Relaxed crystal structures

LiMnBi (P4/nmm), relaxed in PBE:
{"group": "P4/nmm", "origin": 2, "cell": {"a": 4.271, "c": 6.958}, "sites": [["Li", "2c", 0.25, 0.25, 0.3057], ["Mn", "2a", 0.75, 0.25, 0], ["Bi", "2c", 0.25, 0.25, 0.7372]]}

SrMnGe (P4/nmm), relaxed in PBE:
{"group": "P4/nmm", "origin": 2, "cell": {"a": 4.337, "c": 7.6}, "sites": [["Sr", "2c", 0.25, 0.25, 0.3246], ["Mn", "2a", 0.75, 0.25, 0], ["Ge", "2c", 0.25, 0.25, 0.8081]]}

CaMnSn (P4/nmm), relaxed in PBE:
{"group": "P4/nmm", "origin": 2, "cell": {"a": 4.471, "c": 7.415}, "sites": [["Ca", "2c", 0.25, 0.25, 0.3228], ["Mn", "2a", 0.75, 0.25, 0], ["Sn", "2c", 0.25, 0.25, 0.7781]]}
